Relaxed crystal structures

LiSr2NiN2 (Pmmm), relaxed in r2SCAN:
{"group": "Pmmm", "cell": {"a": 3.554, "b": 4.002, "c": 7.335}, "sites": [["Li", "1a", 0, 0, 0], ["Sr", "2t", 0.5, 0.5, 0.2497], ["Ni", "1c", 0, 0, 0.5], ["N", "1d", 0.5, 0, 0.5], ["N", "1e", 0, 0.5, 0]]}

LiRe2N4 (Pnnm), relaxed in r2SCAN:
{"group": "Pnnm", "cell": {"a": 10.791, "b": 4.881, "c": 2.825}, "sites": [["Li", "2a", 0, 0, 0], ["Re", "4g", 0.246, 0.3355, 0], ["N", "4g", 0.1411, 0.6742, 0], ["N", "4g", 0.3658, 0.6631, 0]]}

LiOsN2 (P63/mmc), relaxed in r2SCAN:
{"group": "P6_3/mmc", "cell": {"a": 2.894, "c": 10.465}, "sites": [["Li", "2a", 0, 0, 0], ["Os", "2d", "2/3", "1/3", 0.25], ["N", "4f", "1/3", "2/3", 0.1359]]}

LiReN2 (R3m), relaxed in r2SCAN:
{"group": "R3m", "cell": {"a": 2.804, "c": 16.208}, "sites": [["Li", "3a", 0, 0, 0.8278], ["Re", "3a", 0, 0, -0.0036], ["N", "3a", 0, 0, 0.2518], ["N", "3a", 0, 0, 0.4073]]}

Li4Re5N10 (Cm), relaxed in r2SCAN:
{"group": "Cm", "cell": {"a": 4.868, "b": 14.055, "c": 5.662, "beta": 107}, "sites": [["Re", "2a", 0, 0, 0], ["Re", "4b", 0.0021, 0.2002, 0.0073], ["Re", "4b", 0.0048, 0.4003, 0.0105], ["N", "2a", 0.4088, 0, 0.2342], ["N", "4b", 0.4139, 0.2001, 0.2385], ["N", "4b", 0.4159, 0.3999, 0.2332], ["N", "2a", 0.2634, 0, 0.7791], ["N", "4b", 0.2581, 0.1995, 0.7782], ["N", "4b", 0.2558, 0.3987, 0.7779], ["Li", "4b", 0.834, 0.1903, 0.5009], ["Li", "4b", 0.8341, 0.4063, 0.5013]]}
